Relaxed surfaces of GaTi2Ir3 (C2/m)

Miller indices refer to the conventional cell with roughly a = 8.0 Å, b = 4.1 Å, c = 5.4 Å, beta = 99.3°. A slab's termination, or an adsorbate's site, needn't be the most stable one. Unless it was free, the lattice is the bulk crystal's, which may come from another functional.

A (310) slab with CO added as an adsorbate (1 C, 4 Ga, 12 Ir, 1 O and 8 Ti atoms), relaxed in RPBE with the first 12 atoms held:
26
Lattice="5.4522 0 0 0.7419 7.4067 0 0 0 21.5383" pbc="T T F"
Ga 5.668 3.62 5.971
Ti 1.696 1.184 6.151
Ti 4.18 6.053 6.152
Ir 4.401 1.13 6.318
Ir 2.943 3.624 6.33
Ir 1.473 6.114 6.315
Ir 3.304 7.318 8.347
Ir 1.052 2.399 8.398
Ti 3.79 2.369 8.383
Ir 4.819 4.832 8.4
Ti 2.072 4.858 8.377
Ga 6.03 7.32 8.411
Ti 1.454 1 10.615
Ir 4.159 0.958 10.649
Ga 5.406 3.465 10.636
Ir 2.725 3.489 10.745
Ir 1.119 5.911 10.664
Ti 3.907 5.942 10.683
Ir 0.763 2.145 12.698
Ir 2.937 7.046 12.726
Ti 3.414 2.057 12.909
Ti 1.695 4.651 12.865
Ir 4.385 4.489 12.996
Ga 5.702 7.176 12.994
C 4.569 4.582 14.853
O 4.642 4.641 16.017

A (310) slab (4 Ga, 12 Ir and 8 Ti atoms), relaxed in RPBE with the first 12 atoms held:
24
Lattice="5.4522 0 0 0.7419 7.4067 0 0 0 21.5383" pbc="T T F"
Ga 5.668 3.62 5.971
Ti 1.696 1.184 6.151
Ti 4.18 6.053 6.152
Ir 4.401 1.13 6.318
Ir 2.943 3.624 6.33
Ir 1.473 6.114 6.315
Ir 3.304 7.318 8.347
Ir 1.052 2.399 8.398
Ti 3.79 2.369 8.383
Ir 4.819 4.832 8.4
Ti 2.072 4.858 8.377
Ga 6.03 7.32 8.411
Ir 4.412 1.107 10.639
Ga 5.627 3.593 10.628
Ir 1.387 6.081 10.636
Ti 1.673 1.137 10.656
Ir 2.9 3.595 10.691
Ti 4.129 6.054 10.661
Ir 1.069 2.382 12.722
Ir 4.737 4.805 12.722
Ir 3.266 7.295 12.709
Ti 3.772 2.326 12.888
Ti 2.031 4.863 12.888
Ga 5.992 7.297 13.067
